Relaxed structures from a DFT study of one added water molecule (whole or as two hydroxyls) in amorphous In-Ga-Zn oxide (In:Ga:Zn = 2:3:1)

They can include metastable forms and reference structures, such as a clean host or a free molecule. Learned potentials proposed many of the starting structures, and made any amorphous part.

A periodic cell (Ga36H2In24O103Zn12), relaxed in r2SCAN:
177
Lattice="12.9451 0 0 0 12.9451 0 0 0 12.9451" pbc="T T T"
In 12.923 3.5 0.187
In 2.814 5.714 0.217
O 10.267 9.212 0.294
O 0.217 1.338 0.354
O 11.91 5.338 0.396
O 5.718 0.118 0.517
O 7.124 3.463 0.568
O 0.733 11.645 0.569
In 7.807 0.249 0.672
Ga 12.725 6.953 0.664
O 9.344 1.794 0.918
O 6.476 6.434 0.942
Zn 5.346 3.502 1.06
O 1.734 4.071 1.064
O 0.042 9.279 1.365
In 1.799 0.643 1.528
O 1.472 6.949 1.487
O 6.841 9.312 1.476
O 4.169 4.943 1.647
In 8.1 7.617 1.631
In 11.166 1.133 1.796
O 4.074 2.276 1.758
O 3.124 9.483 1.796
O 8.911 5.348 1.857
Ga 8.114 2.79 1.997
Ga 10.932 8.962 2.001
O 8.451 11.751 2.038
O 11.829 3.085 2.054
O 11.611 7.231 2.155
Ga 12.863 11.167 2.224
In 10.941 5.132 2.332
Ga 2.871 3.557 2.433
In 5.199 0.635 2.522
O 7.162 1.314 2.502
Ga 1.498 8.7 2.49
O 11.119 10.725 2.543
Zn 5.485 5.965 2.717
Ga 7.138 10.629 2.71
O 12.778 0.029 2.803
O 3.164 12.612 2.778
Ga 3.756 10.828 2.92
O 9.372 8.533 2.958
O 5.502 11.437 3.022
O 1.818 2.076 3.202
Zn 0.969 5.927 3.282
O 6.409 4.219 3.445
O 1.093 10.373 3.373
O 8.965 3.379 3.53
O 7.255 6.759 3.628
O 10.35 0.762 3.743
Zn 0.09 3.041 3.657
Ga 8.192 5.125 3.65
In 9.693 11.7 3.764
O 2.337 4.673 3.851
O 12.366 4.899 3.902
O 1.161 7.703 4.024
O 8.075 10.503 4.324
O 4.569 6.583 4.374
O 4.887 1.558 4.49
O 9.778 5.924 4.486
Ga 9.618 7.782 4.609
O 3.328 10.285 4.61
Ga 12.36 0.117 4.681
In 2.767 0.834 4.773
Ga 5.633 3.268 4.788
In 9.108 1.927 5.044
Ga 3.359 5.466 5.148
O 11.16 8.656 5.144
Ga 1.575 10.677 5.136
O 12.612 1.863 5.166
O 11.21 11.752 5.293
O 1.142 12.461 5.329
Ga 12.934 8.032 5.387
O 7.877 0.261 5.507
In 6.227 7.118 5.482
O 5.87 9.137 5.538
In 11.293 5.035 5.83
O 4.394 4.106 5.869
O 8.349 8.097 5.983
Ga 7.492 9.955 5.957
Ga 4.544 10.482 6.008
O 6.88 2.761 6.09
O 3.972 12.487 6.103
In 5.882 0.607 6.241
O 10.059 3.365 6.191
O 0.519 9.632 6.216
O 2.465 6.255 6.543
O 12.612 6.621 6.462
O 2.367 1.962 6.598
In 11.401 10.215 6.636
Ga 0.549 2.35 6.718
O 0.112 4.109 6.74
O 7.306 5.59 6.664
O 6.168 11.293 6.69
O 3.437 9.549 7.136
O 8.955 10.694 7.057
Ga 8.493 12.54 7.135
O 9.923 0.712 7.307
Ga 8.527 6.786 7.394
Ga 6.807 3.975 7.508
Ga 1.013 5.538 7.522
O 10.181 6.074 7.513
Zn 3.376 7.622 7.516
Zn 3.635 3.398 7.584
Zn 3.116 0.452 7.743
O 5.35 7.255 7.808
O 4.87 1.59 7.859
In 9.997 2.685 8.124
H 5.386 6.307 8.086
O 12.878 1.43 8.175
O 11.026 8.807 8.261
O 7.213 0.049 8.415
O 5.306 4.505 8.512
O 11.92 11.383 8.458
O 2.212 4.396 8.62
Ga 11.406 6.914 8.611
Zn 5.803 11.436 8.596
O 8.033 3.212 8.708
O 2.268 12.002 8.719
O 7.997 7.815 8.797
Zn 0.505 12.599 8.753
In 2.509 9.968 8.947
Zn 10.663 12.798 8.931
O 0.194 6.409 8.982
In 9.049 9.635 9.001
O 11.299 4.002 9.129
O 2.975 7.902 9.397
In 6.064 8.475 9.453
O 0.601 9.317 9.547
O 7.153 10.336 9.515
O 4.575 10.204 9.587
Ga 4.998 1.446 9.7
Ga 11.886 9.969 9.733
O 3.191 1.687 9.787
O 10.52 1.473 9.918
In 12.443 2.404 9.984
O 9.584 11.595 10.007
Ga 2.157 4.448 10.437
Ga 5.266 4.497 10.365
O 10.712 6.471 10.427
In 7.658 12.365 10.393
Ga 7.789 2.775 10.509
In 1.23 7.548 10.488
H 4.654 10.403 10.547
O 5.413 12.779 10.537
O 5.941 2.762 10.621
O 0.461 0.432 10.7
Ga 10.603 4.654 10.722
O 10.318 9.249 10.659
Ga 2.082 1.31 11.146
O 1.194 3.004 11.168
O 8.881 4.096 11.216
O 6.339 5.684 11.239
O 8.15 1.208 11.419
O 3.752 4.531 11.361
O 1.431 5.779 11.545
O 6.302 8.502 11.491
O 12.208 10.894 11.471
O 11.381 3.217 11.736
Ga 10.446 7.792 11.83
Zn 10.067 1.665 11.897
O 1.957 9.26 11.912
O 12.457 7.97 12.055
In 10.021 10.943 12.115
Ga 4.553 12.491 12.216
Ga 5.684 7.032 12.342
O 7.924 11.44 12.285
Ga 12.682 12.675 12.273
O 4.61 10.621 12.373
O 2.925 0.408 12.51
Ga 0.33 9.781 12.54
Zn 6.585 10.044 12.638
In 7.974 5.21 12.742
O 8.976 7.027 12.659
O 3.957 7.464 12.733
O 10.875 12.865 12.785
Ga 3.474 9.248 12.911

A periodic cell (Ga36H2In24O103Zn12), relaxed in HSE06:
177
Lattice="12.9451 0 0 0 12.9451 0 0 0 12.9451" pbc="T T T"
In 12.925 3.475 0.189
In 2.808 5.719 0.204
O 0.266 1.337 0.342
O 10.27 9.233 0.283
O 11.938 5.316 0.398
O 5.713 0.098 0.52
O 7.123 3.481 0.588
Ga 12.733 6.94 0.645
O 0.734 11.645 0.572
In 7.794 0.24 0.686
O 9.327 1.771 0.929
Zn 5.33 3.488 1.026
O 1.732 4.075 1.047
O 6.492 6.444 0.952
O 0.041 9.28 1.357
In 1.813 0.64 1.524
O 1.472 6.95 1.466
O 6.864 9.327 1.483
O 4.169 4.938 1.618
In 8.092 7.627 1.649
In 11.135 1.118 1.814
O 4.064 2.272 1.75
O 3.131 9.481 1.789
O 8.933 5.302 1.864
Ga 8.105 2.782 2.003
O 11.82 3.054 2.039
Ga 10.937 8.952 1.981
O 11.61 7.221 2.123
O 8.457 11.762 2.052
Ga 12.867 11.163 2.218
In 10.957 5.125 2.305
Ga 2.868 3.562 2.415
In 5.186 0.637 2.516
O 7.132 1.314 2.478
Ga 1.501 8.698 2.466
O 11.133 10.702 2.554
Zn 5.486 5.94 2.716
Ga 7.139 10.649 2.712
O 12.752 0.023 2.796
O 3.165 12.612 2.77
Ga 3.756 10.827 2.912
O 9.39 8.516 2.955
O 5.498 11.442 3.007
O 1.823 2.073 3.193
Zn 0.966 5.923 3.28
O 1.113 10.374 3.352
O 6.41 4.232 3.474
Zn 0.078 3.016 3.646
O 8.934 3.347 3.552
Ga 8.207 5.111 3.649
O 7.28 6.753 3.619
O 10.328 0.737 3.751
O 2.358 4.691 3.828
In 9.715 11.67 3.76
O 12.356 4.879 3.875
O 1.147 7.708 3.994
O 8.076 10.518 4.325
O 4.594 6.571 4.385
O 4.883 1.568 4.483
O 9.779 5.915 4.499
Ga 9.631 7.772 4.609
O 3.342 10.285 4.602
Ga 12.374 0.097 4.679
In 2.766 0.842 4.765
Ga 5.626 3.276 4.804
In 9.128 1.913 5.058
Ga 3.362 5.472 5.146
Ga 1.589 10.669 5.115
O 12.612 1.842 5.165
O 11.16 8.653 5.158
O 11.219 11.74 5.297
O 1.156 12.451 5.3
Ga 12.933 8.03 5.366
O 7.847 0.3 5.538
In 6.255 7.127 5.453
O 5.882 9.131 5.567
In 11.296 5.027 5.821
O 4.365 4.097 5.867
O 8.355 8.102 5.969
Ga 7.495 9.967 5.958
Ga 4.545 10.481 6.009
O 6.845 2.783 6.122
O 3.971 12.495 6.076
In 5.858 0.622 6.234
O 10.072 3.352 6.198
O 0.523 9.629 6.187
O 12.635 6.59 6.395
O 2.473 6.259 6.542
O 2.352 1.95 6.587
In 11.431 10.21 6.638
Ga 0.538 2.344 6.719
O 0.103 4.101 6.74
O 7.291 5.623 6.685
O 6.156 11.301 6.691
O 3.424 9.559 7.123
O 8.928 10.71 7.068
Ga 8.464 12.552 7.145
O 9.895 0.72 7.316
Ga 8.533 6.809 7.386
Ga 6.803 3.999 7.523
Ga 1.002 5.547 7.501
O 10.188 6.098 7.504
Zn 3.392 7.626 7.522
Zn 3.619 3.402 7.585
Zn 3.111 0.438 7.72
O 4.853 1.556 7.871
O 5.355 7.276 7.875
In 9.985 2.689 8.13
H 5.396 6.329 8.132
O 12.885 1.434 8.187
O 11.028 8.822 8.265
O 7.211 0.042 8.445
O 5.306 4.51 8.527
O 11.918 11.386 8.458
O 2.198 4.41 8.616
Ga 11.373 6.92 8.645
Zn 5.819 11.434 8.605
O 8.039 3.239 8.718
O 2.267 11.995 8.707
O 8.022 7.846 8.787
Zn 0.508 12.601 8.778
O 0.173 6.442 8.947
In 2.513 9.97 8.936
Zn 10.656 12.803 8.922
In 9.056 9.662 9.001
O 11.281 3.995 9.142
O 2.937 7.923 9.383
In 6.103 8.488 9.47
O 7.166 10.344 9.539
O 0.605 9.349 9.572
O 4.586 10.189 9.58
Ga 4.99 1.439 9.71
Ga 11.884 9.98 9.737
O 3.194 1.702 9.818
O 10.524 1.478 9.913
In 12.434 2.405 9.982
O 9.587 11.604 10.018
Ga 2.152 4.451 10.429
Ga 5.264 4.493 10.374
O 10.699 6.465 10.442
In 7.664 12.374 10.409
Ga 7.788 2.786 10.512
In 1.216 7.556 10.464
H 4.654 10.39 10.535
O 5.414 12.778 10.547
O 5.944 2.761 10.611
O 0.462 0.436 10.71
Ga 10.593 4.645 10.732
O 10.317 9.255 10.655
Ga 2.074 1.321 11.163
O 1.179 3.012 11.152
O 8.875 4.102 11.235
O 6.334 5.664 11.27
O 8.153 1.218 11.412
O 3.744 4.53 11.353
O 1.448 5.802 11.521
O 6.317 8.487 11.498
O 12.202 10.899 11.481
O 11.381 3.212 11.739
Ga 10.435 7.806 11.836
Zn 10.066 1.66 11.9
O 1.948 9.239 11.929
O 12.441 7.965 12.053
In 10.029 10.957 12.11
Ga 4.551 12.478 12.215
O 7.939 11.451 12.292
Ga 12.694 12.678 12.285
Ga 5.69 7.026 12.353
O 4.607 10.608 12.36
O 2.929 0.402 12.508
Ga 0.323 9.772 12.532
Zn 6.592 10.043 12.638
O 8.995 7.022 12.7
O 3.968 7.459 12.737
In 7.98 5.214 12.763
O 10.893 12.872 12.8
Ga 3.473 9.239 12.905

A periodic cell (Ga36H2In24O103Zn12), relaxed in r2SCAN:
177
Lattice="12.9451 0 0 0 12.9451 0 0 0 12.9451" pbc="T T T"
Ga 3.482 9.161 0.124
In 12.899 3.464 0.204
In 2.827 5.675 0.265
O 10.302 9.181 0.314
O 5.614 0.082 0.401
O 0.167 1.293 0.36
O 11.876 5.296 0.396
In 7.705 0.221 0.602
O 7.136 3.459 0.603
O 0.713 11.591 0.573
Ga 12.732 6.887 0.66
O 9.339 1.74 0.922
O 6.449 6.459 0.922
O 1.736 4.012 1.038
Zn 5.39 3.515 1.21
O 0.05 9.25 1.438
In 1.793 0.615 1.543
O 1.452 6.898 1.534
O 6.9 9.284 1.469
O 4.151 4.937 1.724
In 8.094 7.579 1.705
In 11.189 1.101 1.752
O 4.077 2.281 1.813
O 8.887 5.399 1.91
Ga 8.121 2.732 2.005
Ga 10.961 8.924 2.019
O 3.116 9.374 1.966
O 8.446 11.774 1.994
O 11.82 3.066 2.071
O 11.643 7.18 2.17
Ga 12.876 11.133 2.259
In 5.151 0.57 2.437
O 7.101 1.28 2.427
In 10.912 5.108 2.362
Ga 2.852 3.544 2.451
O 11.119 10.711 2.523
Ga 1.476 8.636 2.572
Zn 5.474 6.016 2.749
Ga 7.16 10.625 2.68
O 12.815 -0.001 2.801
O 3.143 12.533 2.829
O 9.436 8.473 3.004
Ga 3.782 10.752 3.036
O 5.513 11.397 3.067
O 1.803 2.049 3.204
Zn 0.889 5.912 3.319
O 6.399 4.21 3.426
O 8.959 3.379 3.527
O 1.046 10.318 3.477
O 10.434 0.752 3.733
Zn 0.087 3.028 3.666
Ga 8.159 5.138 3.7
O 7.198 6.758 3.709
In 9.716 11.72 3.717
O 2.259 4.644 3.862
O 12.32 4.86 3.95
O 1.172 7.657 4.107
O 8.161 10.481 4.263
O 4.893 1.571 4.449
O 4.51 6.603 4.375
O 9.785 5.917 4.532
Ga 12.367 0.127 4.668
Ga 9.71 7.778 4.667
In 2.813 0.861 4.76
Ga 5.602 3.293 4.776
O 3.353 10.246 4.796
In 9.219 1.935 5.032
Ga 3.293 5.485 5.125
O 12.588 1.871 5.185
O 11.28 8.691 5.213
Ga 1.589 10.75 5.165
O 11.277 11.706 5.268
O 1.161 12.513 5.344
O 7.955 0.341 5.445
Ga 0.095 8.057 5.521
O 5.924 9.195 5.478
In 6.089 7.132 5.615
O 4.341 4.119 5.84
In 11.284 5.023 5.884
Ga 7.58 9.936 5.893
O 8.438 8.129 6.011
Ga 4.735 10.598 6.026
O 6.803 2.789 6.124
O 4.051 12.511 6.064
In 5.933 0.691 6.193
O 10.072 3.35 6.24
O 0.849 9.585 6.435
O 12.619 6.609 6.495
O 6.426 11.432 6.503
O 2.363 1.958 6.613
O 7.344 5.559 6.641
O 2.447 6.239 6.571
Ga 0.539 2.332 6.731
In 11.251 10.235 6.696
O 0.105 4.09 6.84
O 9.021 10.684 7.073
Ga 8.422 12.522 7.091
O 9.889 0.667 7.338
Ga 8.521 6.777 7.391
Ga 6.765 4.017 7.538
Ga 0.976 5.568 7.536
O 10.186 6.068 7.544
Zn 3.667 3.318 7.551
Zn 3.1 0.376 7.705
O 5.35 7.263 7.667
O 4.334 10.169 7.831
O 4.829 1.532 7.859
Zn 3.669 6.482 8.076
O 12.872 1.411 8.187
In 9.931 2.637 8.161
O 11.039 8.775 8.307
In 2.306 9.686 8.282
O 7.187 0.057 8.41
Zn 5.707 11.468 8.446
O 2.121 11.816 8.423
O 5.213 4.393 8.537
O 11.858 11.344 8.491
O 7.983 3.217 8.745
O 2.387 4.63 8.671
Ga 11.377 6.885 8.692
Zn 0.441 12.574 8.747
O 7.99 7.796 8.803
O 0.194 6.432 9.031
Zn 10.559 12.733 8.963
In 8.949 9.617 9.052
O 11.246 3.957 9.159
In 5.949 8.427 9.229
O 2.987 7.901 9.253
O 6.935 10.306 9.403
O 0.656 9.348 9.567
Ga 4.959 1.371 9.698
Ga 11.88 9.906 9.748
O 3.124 1.479 9.76
O 10.488 1.414 9.944
H 2.668 11.67 9.889
In 12.401 2.354 9.995
O 9.461 11.527 10.006
Ga 5.244 4.428 10.393
In 7.53 12.302 10.386
Ga 7.741 2.732 10.54
Ga 2.138 4.474 10.483
O 10.695 6.424 10.48
In 1.292 7.597 10.516
O 5.365 12.666 10.467
O 5.891 2.682 10.641
O 0.454 0.389 10.701
O 10.279 9.214 10.677
Ga 10.567 4.603 10.76
O 3.042 11.361 10.776
O 1.179 2.998 11.123
H 2.493 10.63 11.144
Ga 2.058 1.295 11.2
O 8.855 4.034 11.266
O 6.328 5.614 11.252
O 6.123 8.503 11.32
O 8.106 1.144 11.423
O 3.734 4.497 11.398
O 12.194 10.833 11.476
O 1.452 5.828 11.577
O 11.367 3.162 11.753
Zn 10.026 1.615 11.91
Ga 10.422 7.767 11.861
O 1.958 9.223 12.033
O 12.459 7.95 12.08
In 9.965 10.903 12.136
Ga 4.388 12.299 12.129
Ga 5.684 7.027 12.278
O 7.865 11.354 12.259
Ga 12.664 12.616 12.265
O 2.905 0.498 12.611
Ga 0.288 9.738 12.599
Zn 6.513 9.957 12.609
O 8.939 7.027 12.677
In 7.949 5.205 12.767
O 3.952 7.405 12.762
O 4.617 10.552 12.782
O 10.856 12.806 12.762

A periodic cell (Ga36H2In24O103Zn12), relaxed in HSE06:
177
Lattice="12.9451 0 0 0 12.9451 0 0 0 12.9451" pbc="T T T"
Ga 3.469 9.161 0.107
In 12.895 3.452 0.21
In 2.816 5.676 0.249
O 10.294 9.191 0.298
O 5.613 0.06 0.42
O 0.149 1.289 0.379
O 11.912 5.292 0.407
In 7.698 0.212 0.605
O 7.159 3.485 0.626
Ga 12.741 6.894 0.65
O 0.702 11.596 0.572
O 9.339 1.718 0.922
O 6.469 6.442 0.947
O 1.733 4.02 1.028
Zn 5.422 3.559 1.269
O 0.049 9.251 1.417
In 1.768 0.599 1.548
O 1.454 6.906 1.522
O 6.916 9.276 1.5
O 4.143 4.971 1.714
In 8.098 7.568 1.721
In 11.181 1.102 1.756
O 4.109 2.316 1.843
O 8.916 5.391 1.923
O 3.107 9.385 1.944
Ga 8.137 2.716 2
Ga 10.949 8.916 1.999
O 8.438 11.778 1.999
O 11.805 3.06 2.065
O 11.642 7.187 2.147
Ga 12.865 11.123 2.243
In 10.934 5.12 2.338
In 5.147 0.585 2.432
O 7.091 1.282 2.401
Ga 2.852 3.553 2.434
O 11.119 10.691 2.523
Ga 1.472 8.64 2.553
Ga 7.159 10.633 2.692
Zn 5.466 6.017 2.785
O 3.144 12.543 2.807
O 12.79 12.932 2.795
O 9.445 8.454 3.008
Ga 3.781 10.765 3.002
O 5.509 11.402 3.048
O 1.804 2.048 3.184
Zn 0.904 5.919 3.327
O 6.384 4.219 3.442
O 8.927 3.358 3.541
O 1.039 10.317 3.452
O 10.408 0.742 3.723
Zn 0.074 3.018 3.66
Ga 8.173 5.126 3.693
O 7.215 6.746 3.715
In 9.73 11.711 3.696
O 2.281 4.656 3.852
O 12.319 4.862 3.924
O 1.159 7.676 4.093
O 8.177 10.493 4.262
O 4.9 1.568 4.443
O 4.543 6.586 4.444
O 9.782 5.913 4.557
Ga 12.385 0.109 4.665
In 2.814 0.873 4.741
Ga 9.714 7.771 4.675
Ga 5.597 3.286 4.785
O 3.354 10.249 4.75
In 9.226 1.926 5.035
Ga 3.312 5.452 5.14
Ga 1.596 10.741 5.132
O 12.593 1.85 5.177
O 11.273 8.687 5.243
O 11.277 11.703 5.26
O 1.176 12.501 5.311
O 7.932 0.375 5.477
Ga 0.095 8.059 5.521
O 5.929 9.199 5.454
In 6.148 7.151 5.615
O 4.316 4.073 5.846
In 11.3 5.017 5.869
Ga 7.574 9.949 5.88
O 8.428 8.123 6.016
Ga 4.725 10.609 5.98
O 4.051 12.522 6.011
O 6.777 2.794 6.144
In 5.912 0.697 6.194
O 10.094 3.329 6.234
O 0.858 9.595 6.415
O 12.659 6.585 6.459
O 6.42 11.428 6.479
O 2.345 1.934 6.593
O 2.469 6.201 6.593
Ga 0.532 2.325 6.728
O 7.341 5.567 6.678
In 11.245 10.248 6.692
O 0.098 4.082 6.8
O 9.014 10.687 7.069
Ga 8.397 12.524 7.098
O 9.86 0.663 7.36
Ga 8.557 6.76 7.383
Ga 0.979 5.531 7.55
O 10.224 6.071 7.523
Zn 3.635 3.323 7.585
Ga 6.76 4.01 7.554
Zn 3.103 0.353 7.662
O 5.45 7.343 7.71
O 4.248 10.235 7.748
O 4.809 1.485 7.875
Zn 3.686 6.763 7.943
O 12.856 1.438 8.197
In 9.941 2.633 8.155
O 11.042 8.788 8.301
In 2.265 9.755 8.277
Zn 5.721 11.367 8.413
O 7.163 12.938 8.427
O 5.218 4.376 8.548
O 11.842 11.353 8.49
O 2.095 11.859 8.452
O 7.998 3.202 8.74
O 2.269 4.496 8.667
Ga 11.371 6.893 8.701
O 8.125 7.753 8.846
Zn 0.413 12.606 8.771
O 0.187 6.447 9.011
In 8.985 9.634 9.031
Zn 10.534 12.737 8.978
O 11.238 3.948 9.163
O 2.931 7.971 9.217
In 6.142 8.298 9.351
O 6.955 10.243 9.397
O 0.638 9.362 9.566
Ga 4.952 1.351 9.714
Ga 11.874 9.921 9.748
O 3.135 1.52 9.815
O 10.501 1.423 9.947
H 2.648 11.702 9.914
In 12.4 2.369 10.007
O 9.442 11.524 10.014
Ga 5.237 4.415 10.396
In 7.509 12.289 10.397
Ga 7.744 2.723 10.532
Ga 2.126 4.456 10.478
O 10.695 6.421 10.481
In 1.278 7.605 10.484
O 5.365 12.663 10.505
O 5.9 2.676 10.629
O 0.448 0.408 10.723
O 10.285 9.221 10.67
Ga 10.554 4.598 10.753
O 3.006 11.397 10.801
H 2.485 10.642 11.147
Ga 2.055 1.306 11.228
O 1.158 3 11.16
O 8.84 4.045 11.255
O 6.31 5.62 11.258
O 8.106 1.136 11.414
O 3.723 4.501 11.383
O 6.19 8.466 11.395
O 1.475 5.851 11.545
O 12.188 10.839 11.476
O 11.357 3.176 11.758
Zn 10.025 1.606 11.907
Ga 10.419 7.772 11.853
O 1.952 9.228 12.014
O 12.451 7.949 12.073
In 9.962 10.907 12.127
Ga 4.382 12.303 12.147
Ga 5.676 7.001 12.329
O 7.869 11.356 12.262
Ga 12.655 12.619 12.271
O 2.898 0.504 12.641
Ga 0.283 9.733 12.581
O 8.964 7.011 12.703
Zn 6.517 9.964 12.655
In 7.96 5.208 12.766
O 3.95 7.406 12.764
O 4.613 10.539 12.756
O 10.851 12.795 12.765
